Relaxed structures from a DFT study of Hf(NEt2)4 adsorbed on hydroxylated monoclinic ZrO2(-111), with 4.5 bridging OH per nm²

They can include metastable forms and reference structures, such as a clean host or a free molecule. Learned potentials proposed many of the starting structures, and made any amorphous part.

A slab (H16O104Zr48), relaxed in r2SCAN+rVV10 with the first 60 atoms held:
168
Lattice="14.6517 0 0 -6.0015 12.1076 0 0 0 27" pbc="T T F"
H 1.131 1.659 5
H 8.457 1.659 5
H -1.87 7.713 5
H 5.456 7.713 5
H 4.787 4.628 5.131
H 12.113 4.628 5.131
H 1.786 10.682 5.131
H 9.112 10.682 5.131
O 1.123 2.537 5.399
O 8.449 2.537 5.399
O -1.877 8.591 5.399
O 5.449 8.591 5.399
O -1.787 4.908 5.664
O 5.539 4.908 5.664
O -4.788 10.962 5.664
O 2.538 10.962 5.664
O 6.414 1.026 6.315
O 13.74 1.026 6.315
O 3.413 7.08 6.315
O 10.739 7.08 6.315
O 4.381 2.537 6.561
O 11.707 2.537 6.561
Zr -0.782 3.188 6.647
Zr 6.544 3.188 6.647
O 0.921 4.54 6.63
O 8.247 4.54 6.63
O 1.38 8.591 6.561
O 8.706 8.591 6.561
Zr -3.783 9.241 6.647
Zr 3.543 9.241 6.647
O -2.079 10.593 6.63
O 5.247 10.593 6.63
Zr 4.558 0.379 7.045
Zr 11.884 0.379 7.045
Zr 1.557 6.433 7.045
Zr 8.883 6.433 7.045
Zr 2.424 2.998 7.1
Zr 9.75 2.998 7.1
Zr -0.577 9.052 7.1
Zr 6.749 9.052 7.1
O 2.529 0.853 7.176
O 9.855 0.853 7.176
O -0.472 6.906 7.176
O 6.854 6.906 7.176
Zr 0.635 0.092 7.404
Zr 7.96 0.092 7.404
Zr -2.366 6.146 7.404
Zr 4.96 6.146 7.404
O 3.163 4.921 7.742
O 10.489 4.921 7.742
O 0.162 10.975 7.742
O 7.488 10.975 7.742
O 0.56 2.258 8.026
O 7.886 2.258 8.026
O -2.441 8.312 8.026
O 4.885 8.312 8.026
O -1.381 4.368 8.24
O 5.945 4.368 8.24
O -4.381 10.422 8.24
O 2.944 10.422 8.24
O 4.792 0.675 8.992
O 12.112 0.671 8.989
O 1.806 6.724 8.985
O 9.125 6.728 8.982
O 2.867 2.841 9.32
O 10.188 2.832 9.321
O -0.136 8.9 9.312
O 7.18 8.901 9.322
O 7.699 0.145 9.545
O 0.368 0.152 9.544
O -2.638 6.201 9.54
O 4.686 6.203 9.55
Zr 10.151 4.989 9.842
Zr -0.192 11.062 9.834
Zr 7.152 11.05 9.845
Zr 2.828 4.989 9.855
O 0.897 4.308 10.014
O 8.228 4.3 10.028
O -2.1 10.368 10.024
O 5.222 10.356 10.054
Zr 0.939 2.164 10.171
Zr 8.264 2.155 10.172
Zr -2.068 8.212 10.164
Zr 5.269 8.204 10.198
Zr -1.097 4.759 10.26
Zr 6.235 4.763 10.259
Zr -4.096 10.822 10.261
Zr 3.251 10.817 10.271
O -1.052 2.616 10.416
O 6.273 2.621 10.403
O -4.051 8.678 10.406
O 3.264 8.68 10.447
Zr 1.34 7.958 10.549
Zr 4.351 1.939 10.596
Zr 11.669 1.928 10.592
Zr 8.674 7.985 10.575
O 2.484 0.72 10.888
O 9.797 0.706 10.91
O -0.53 6.765 10.865
O 6.826 6.755 10.855
O 4.304 4.082 11.115
O 11.634 4.084 11.114
O 1.298 10.144 11.106
O 8.637 10.142 11.104
O 12.706 0.204 11.43
O 9.73 6.256 11.422
O 5.439 0.22 11.452
O 2.378 6.251 11.456
O 8.519 2.515 12.205
O 1.242 2.57 12.193
O 5.531 8.531 12.214
O -1.787 8.582 12.182
O -0.738 4.682 12.4
O 6.583 4.66 12.4
O -3.718 10.714 12.395
O 3.539 10.746 12.495
O 0.974 8.035 12.63
O 4.002 2.011 12.687
O 11.317 2.004 12.685
O 8.337 8.047 12.66
Zr 2.205 0.777 13.03
Zr -0.803 6.82 13.019
Zr 6.54 6.802 13.02
Zr 9.525 0.773 13.073
Zr 1.661 9.95 13.19
O 0.324 0.024 13.255
Zr 4.727 3.942 13.341
Zr 12.073 3.915 13.341
O 4.603 6.08 13.261
Zr 9.079 9.971 13.324
Zr 5.599 0.49 13.406
Zr 12.936 0.503 13.369
O -2.682 6.056 13.368
Zr 9.925 6.53 13.365
Zr 2.603 6.606 13.405
O 1.653 12.058 13.595
O -0.294 10.41 13.729
O -1.072 2.393 13.759
O 6.227 2.385 13.832
Zr 7.95 3.747 13.786
Zr 0.635 3.759 13.784
O 10.087 4.365 13.769
O -4.09 8.427 13.813
Zr -2.381 9.803 13.773
O 7.122 10.47 13.783
O 2.773 4.415 13.88
Zr 5.061 9.815 13.895
O 3.059 8.604 13.973
O 0.759 5.917 14.098
O 8.095 5.883 14.11
O -2.249 11.982 14.136
O 5.073 11.985 14.118
O 6.055 8.004 14.674
O 1.626 2.03 14.761
O 8.939 2.079 14.79
O -1.405 8.097 14.763
O -1.212 4.351 15.044
O 6.043 4.409 15.03
O -4.269 10.443 15.022
H 8.341 1.543 15.323
H 2.368 2.293 15.316
H -2.062 7.599 15.261
H 6.046 5.286 15.43
H -4.279 11.318 15.426
H -1.174 5.214 15.469
H 6.118 8.049 15.63
O 4.727 9.917 15.875
H 4.762 10.81 16.229
